Relaxed surfaces of Ca5Pd6Ge6 (Im-3m)

Miller indices refer to the conventional cell with roughly a = 8.8 Å. A slab's termination, or an adsorbate's site, needn't be the most stable one. Unless it was free, the lattice is the bulk crystal's, which may come from another functional.

A (111) slab (15 Ca, 18 Ge and 18 Pd atoms), relaxed in RPBE with the first 17 atoms held:
51
Lattice="12.6429 0 0 6.3214 10.949 0 0 0 21.979" pbc="T T F"
Ge 2.202 1.271 10.091
Ge 10.441 1.271 10.091
Ge 6.321 8.407 10.091
Pd 4.741 0.912 10.598
Pd 7.902 0.912 10.598
Pd 3.161 3.65 10.598
Ca 6.321 3.65 10.598
Pd 9.482 3.65 10.598
Ca 12.643 3.65 10.598
Pd 4.741 6.387 10.598
Pd 7.902 6.387 10.598
Ca 9.482 9.124 10.598
Ca 15.804 9.124 10.598
Ge 10.441 6.028 11.105
Ge 14.844 6.028 11.105
Ge 12.643 9.842 11.105
Ca 0 0 11.888
Ge 12.643 4.578 7.571
Ge 10.286 8.66 7.571
Ge 15 8.66 7.571
Ca 0 0 7.852
Ca 9.503 5.487 8.047
Ca 15.782 5.487 8.047
Ca 12.643 10.924 8.047
Pd 11.13 2.709 8.089
Pd 14.156 2.709 8.089
Pd 7.911 8.284 8.089
Pd 17.375 8.284 8.089
Pd 9.424 10.905 8.089
Pd 15.862 10.905 8.089
Ge 4.053 2.34 8.438
Ge 8.59 2.34 8.438
Ge 6.321 6.269 8.438
Ca 12.643 7.299 9.041
Ge 6.321 1.049 12.818
Ge 4.069 4.95 12.818
Ge 8.574 4.95 12.818
Ca 3.033 1.751 13.07
Ca 9.61 1.751 13.07
Pd 11.117 4.587 13.099
Pd 14.169 4.587 13.099
Pd 9.53 7.334 13.099
Pd 15.755 7.334 13.099
Ca 6.321 7.447 13.07
Pd 11.057 9.977 13.099
Pd 14.229 9.977 13.099
Ca 12.643 7.299 13.286
Ge 12.643 2.715 13.583
Ge 8.673 9.591 13.583
Ge 16.613 9.591 13.583
Ca 6.321 3.65 14.271

A (111) slab (15 Ca, 18 Ge and 18 Pd atoms), relaxed in RPBE with the first 30 atoms held:
51
Lattice="12.6429 0 0 6.3214 10.949 0 0 0 21.979" pbc="T T F"
Ge 12.643 4.578 6.321
Ge 10.286 8.66 6.321
Ge 15 8.66 6.321
Ca 0 0 6.602
Pd 11.13 2.709 6.839
Pd 14.156 2.709 6.839
Ca 9.503 5.487 6.797
Ca 15.782 5.487 6.797
Pd 7.911 8.284 6.839
Pd 17.375 8.284 6.839
Pd 9.424 10.905 6.839
Ca 12.643 10.924 6.797
Pd 15.862 10.905 6.839
Ge 4.053 2.34 7.188
Ge 8.59 2.34 7.188
Ge 6.321 6.269 7.188
Ca 12.643 7.299 7.791
Ge 2.202 1.271 8.841
Ge 10.441 1.271 8.841
Ge 6.321 8.407 8.841
Pd 4.741 0.912 9.348
Pd 7.902 0.912 9.348
Pd 3.161 3.65 9.348
Ca 6.321 3.65 9.348
Pd 9.482 3.65 9.348
Ca 12.643 3.65 9.348
Pd 4.741 6.387 9.348
Pd 7.902 6.387 9.348
Ca 9.482 9.124 9.348
Ca 15.804 9.124 9.348
Ge 10.46 6.039 9.777
Ge 14.826 6.039 9.777
Ge 12.643 9.82 9.777
Ca 0 0 10.835
Ge 6.321 1.041 11.544
Ge 4.062 4.954 11.544
Ge 8.58 4.954 11.544
Ca 3.046 1.758 11.818
Ca 9.597 1.758 11.818
Pd 11.115 4.606 11.81
Pd 14.17 4.606 11.81
Pd 9.547 7.323 11.81
Pd 15.739 7.323 11.81
Ca 6.321 7.432 11.818
Pd 11.074 9.969 11.81
Pd 14.212 9.969 11.81
Ca 12.643 7.299 12.002
Ge 12.643 2.753 12.358
Ge 8.706 9.572 12.358
Ge 16.58 9.572 12.358
Ca 6.321 3.65 13.004

A (111) slab with CO added as an adsorbate (1 C, 15 Ca, 18 Ge, 1 O and 18 Pd atoms), relaxed in RPBE with the first 21 atoms held:
53
Lattice="12.6429 0 0 6.3214 10.949 0 0 0 21.979" pbc="T T F"
Ca 6.321 3.65 6.458
Ge 12.643 2.715 7.146
Ge 8.673 9.591 7.146
Ge 16.613 9.591 7.146
Ca 12.643 7.299 7.443
Pd 11.117 4.587 7.63
Pd 14.169 4.587 7.63
Pd 9.53 7.334 7.63
Pd 15.755 7.334 7.63
Pd 11.057 9.977 7.63
Pd 14.229 9.977 7.63
Ca 3.033 1.751 7.659
Ca 9.61 1.751 7.659
Ca 6.321 7.447 7.659
Ge 6.321 1.049 7.911
Ge 4.069 4.95 7.911
Ge 8.574 4.95 7.911
Ca 0 0 8.841
Ge 10.441 6.028 9.624
Ge 14.844 6.028 9.624
Ge 12.643 9.842 9.624
Pd 4.774 0.96 10.096
Pd 7.829 0.964 10.095
Pd 3.218 3.655 10.096
Pd 9.411 3.677 10.098
Ca 12.632 3.659 10.135
Pd 4.749 6.298 10.095
Pd 7.889 6.312 10.098
Ca 9.484 9.11 10.135
Ca 15.737 9.086 10.126
Ca 6.305 3.64 10.381
Ge 10.406 1.245 10.609
Ge 2.183 1.26 10.599
Ge 6.281 8.389 10.609
Ca 12.691 7.327 11.742
Ge 8.596 2.315 12.247
Ge 6.303 6.287 12.247
Ge 4.009 2.315 12.283
Pd 14.134 2.68 12.617
Pd 11.132 2.754 12.566
Pd 17.267 8.226 12.566
Pd 7.951 8.263 12.566
Pd 15.758 10.84 12.566
Pd 9.388 10.9 12.617
Ca 6.278 0.024 12.679
Ca 3.16 5.425 12.679
Ca 9.507 5.489 12.669
Ge 12.681 4.584 13.163
Ge 10.31 8.69 13.163
Ca 18.946 10.939 13.165
Ge 14.919 8.614 13.661
C 16.619 9.595 14.069
O 17.459 10.08 14.857

A (111) slab with CO added as an adsorbate (1 C, 15 Ca, 18 Ge, 1 O and 18 Pd atoms), relaxed in RPBE with the first 30 atoms held:
53
Lattice="12.6429 0 0 6.3214 10.949 0 0 0 21.979" pbc="T T F"
Ge 12.643 4.578 6.321
Ge 10.286 8.66 6.321
Ge 15 8.66 6.321
Ca 0 0 6.602
Pd 11.13 2.709 6.839
Pd 14.156 2.709 6.839
Ca 9.503 5.487 6.797
Ca 15.782 5.487 6.797
Pd 7.911 8.284 6.839
Pd 17.375 8.284 6.839
Pd 9.424 10.905 6.839
Ca 12.643 10.924 6.797
Pd 15.862 10.905 6.839
Ge 4.053 2.34 7.188
Ge 8.59 2.34 7.188
Ge 6.321 6.269 7.188
Ca 12.643 7.299 7.791
Ge 2.202 1.271 8.841
Ge 10.441 1.271 8.841
Ge 6.321 8.407 8.841
Pd 4.741 0.912 9.348
Pd 7.902 0.912 9.348
Pd 3.161 3.65 9.348
Ca 6.321 3.65 9.348
Pd 9.482 3.65 9.348
Ca 12.643 3.65 9.348
Pd 4.741 6.387 9.348
Pd 7.902 6.387 9.348
Ca 9.482 9.124 9.348
Ca 15.804 9.124 9.348
Ge 14.819 6.043 9.795
Ge 10.453 6.054 9.817
Ge 12.627 9.818 9.816
Ca 6.361 10.926 10.847
Ge 6.316 1.035 11.497
Ge 4.058 4.957 11.544
Ge 8.583 4.962 11.497
Ca 9.628 1.741 11.823
Ca 3.062 1.789 11.813
Pd 11.131 4.558 11.795
Pd 14.169 4.612 11.821
Pd 15.733 7.322 11.821
Ca 6.303 7.403 11.813
Pd 9.469 7.37 11.805
Pd 10.995 10.013 11.804
Pd 14.261 9.979 11.795
Ca 12.654 7.293 12.327
Ge 12.684 2.724 12.355
Ge 16.626 9.552 12.355
Ge 8.638 9.611 12.862
Ca 6.334 3.642 13.003
C 10.348 8.625 13.284
O 11.181 8.145 14.081

A (111) slab with CO added as an adsorbate (1 C, 15 Ca, 18 Ge, 1 O and 18 Pd atoms), relaxed in RPBE with the first 21 atoms held:
53
Lattice="12.6429 0 0 6.3214 10.949 0 0 0 21.979" pbc="T T F"
Ca 6.321 3.65 6.458
Ge 12.643 2.715 7.146
Ge 8.673 9.591 7.146
Ge 16.613 9.591 7.146
Ca 12.643 7.299 7.443
Pd 11.117 4.587 7.63
Pd 14.169 4.587 7.63
Pd 9.53 7.334 7.63
Pd 15.755 7.334 7.63
Pd 11.057 9.977 7.63
Pd 14.229 9.977 7.63
Ca 3.033 1.751 7.659
Ca 9.61 1.751 7.659
Ca 6.321 7.447 7.659
Ge 6.321 1.049 7.911
Ge 4.069 4.95 7.911
Ge 8.574 4.95 7.911
Ca 0 0 8.841
Ge 10.441 6.028 9.624
Ge 14.844 6.028 9.624
Ge 12.643 9.842 9.624
Pd 4.787 0.944 10.116
Pd 7.86 0.954 10.102
Pd 3.232 3.67 10.095
Pd 9.41 3.661 10.101
Ca 12.643 3.666 10.137
Pd 7.893 6.295 10.142
Pd 4.756 6.352 10.087
Ca 9.476 9.105 10.13
Ca 15.829 9.117 10.137
Ca 6.316 3.627 10.352
Ge 2.193 1.292 10.574
Ge 10.446 1.271 10.592
Ge 6.466 8.409 10.709
Ca 12.654 7.311 11.672
Ge 6.268 6.218 12.239
Ge 4.029 2.34 12.282
Ge 8.622 2.325 12.283
Pd 11.138 2.7 12.61
Pd 14.147 2.73 12.599
Pd 17.363 8.26 12.608
Pd 9.4 10.947 12.574
Pd 15.88 10.9 12.618
Ca 6.361 0.037 12.694
Ca 9.546 5.46 12.656
Ca 15.762 5.483 12.673
Ca 12.635 0.011 12.848
Pd 7.898 8.162 12.95
Ge 10.384 8.81 13.103
Ge 12.62 4.582 13.163
Ge 15.007 8.664 13.16
C 7.876 7.862 14.858
O 7.795 7.815 16.015
